Relaxed surfaces of MnAl3 (Pm-3m)

Miller indices refer to the conventional cell with roughly a = 3.9 Å. A slab's termination, or an adsorbate's site, needn't be the most stable one. Unless it was free, the lattice is the bulk crystal's, which may come from another functional.

A (111) slab (18 Al and 6 Mn atoms), relaxed in r2SCAN:
24
Lattice="5.5107 0 0 -2.7554 4.7724 0 0 0 25.5287" pbc="T T F"
Al 0 1.572 7.021
Al -1.394 3.986 7.021
Al 1.394 3.986 7.021
Mn 2.755 1.591 7.2
Al -1.367 2.392 9.349
Al 1.367 2.392 9.349
Al 0 4.76 9.349
Mn 0 0 9.445
Al 1.378 0.796 11.634
Al 4.132 0.796 11.634
Mn 0 3.182 11.624
Al 2.755 3.181 11.634
Al 0 1.592 13.895
Mn 2.755 1.591 13.905
Al -1.377 3.977 13.895
Al 1.377 3.977 13.895
Mn 0 0 16.085
Al 2.755 0.012 16.179
Al 1.388 2.38 16.179
Al 4.122 2.38 16.179
Mn 0 3.182 18.328
Al 1.361 0.786 18.507
Al 4.149 0.786 18.507
Al 2.755 3.2 18.507

A (221) slab (48 Al and 16 Mn atoms), relaxed in r2SCAN:
64
Lattice="5.5107 0 0 0 16.5322 0 0 0 25.97" pbc="T T F"
Al 1.35 0.262 7.21
Al 4.16 0.262 7.21
Al 2.755 14.547 7.794
Mn 0 14.576 7.971
Al 1.401 12.341 8.444
Al 4.109 12.341 8.444
Al 2.755 1.731 9.005
Mn 0 1.606 9.125
Al 0 10.071 9.059
Mn 2.755 10.138 9.208
Al 1.362 7.837 9.615
Al 4.149 7.837 9.615
Al 1.411 15.949 9.816
Al 4.099 15.949 9.816
Al 2.755 5.552 10.216
Mn 0 5.622 10.388
Al 0 13.693 10.49
Mn 2.755 13.719 10.603
Al 1.364 3.263 10.759
Al 4.147 3.263 10.759
Al 1.367 11.454 11.105
Al 4.144 11.454 11.105
Al 0 0.902 11.669
Mn 2.755 0.869 11.698
Al 2.755 9.174 11.676
Mn 0 9.198 11.779
Al 1.39 6.918 12.263
Al 4.121 6.918 12.263
Al 1.371 15.108 12.466
Al 4.14 15.108 12.466
Al 0 4.611 12.845
Mn 2.755 4.61 12.871
Mn 0 12.84 13.098
Al 2.755 12.838 13.125
Al 1.384 2.342 13.504
Al 4.126 2.342 13.504
Al 1.365 10.532 13.706
Al 4.145 10.532 13.706
Mn 2.755 8.251 14.19
Mn 0 0.048 14.271
Al 2.755 0.015 14.3
Al 0 8.275 14.293
Al 1.389 5.996 14.865
Al 4.122 5.996 14.865
Al 1.392 14.186 15.21
Al 4.119 14.186 15.21
Mn 0 3.73 15.366
Al 2.755 3.756 15.479
Mn 2.755 11.828 15.581
Al 0 11.897 15.753
Al 1.344 1.5 16.153
Al 4.167 1.5 16.153
Al 1.394 9.612 16.355
Al 4.117 9.612 16.355
Mn 0 7.311 16.761
Mn 2.755 15.844 16.844
Al 2.755 7.379 16.91
Al 0 15.719 16.964
Al 1.354 5.108 17.525
Al 4.157 5.108 17.525
Mn 2.755 2.874 17.999
Al 0 2.903 18.175
Al 1.405 0.655 18.759
Al 4.106 0.655 18.759

A (110) slab (24 Al and 8 Mn atoms), relaxed in r2SCAN:
32
Lattice="5.5107 0 0 0 7.7934 0 0 0 25.3015" pbc="T T F"
Al 0 0 7.159
Mn 2.755 0 7.303
Al 1.356 1.948 8.459
Al 4.155 1.948 8.459
Al 1.356 5.845 8.459
Al 4.155 5.845 8.459
Mn 0 3.897 9.818
Al 2.755 3.897 9.798
Mn 0 0 10.045
Al 2.755 0 9.954
Al 1.38 1.963 11.257
Al 4.131 1.963 11.257
Al 1.38 5.83 11.257
Al 4.131 5.83 11.257
Al 0 3.897 12.623
Mn 2.755 3.897 12.618
Al 0 0 12.679
Mn 2.755 0 12.683
Al 1.38 1.934 14.045
Al 4.131 1.934 14.045
Al 1.38 5.86 14.045
Al 4.131 5.86 14.045
Mn 0 3.897 15.256
Al 2.755 3.897 15.347
Mn 0 0 15.483
Al 2.755 0 15.503
Al 1.356 1.948 16.842
Al 4.155 1.948 16.842
Al 1.356 5.845 16.842
Al 4.155 5.845 16.842
Mn 2.755 3.897 17.999
Al 0 3.897 18.143
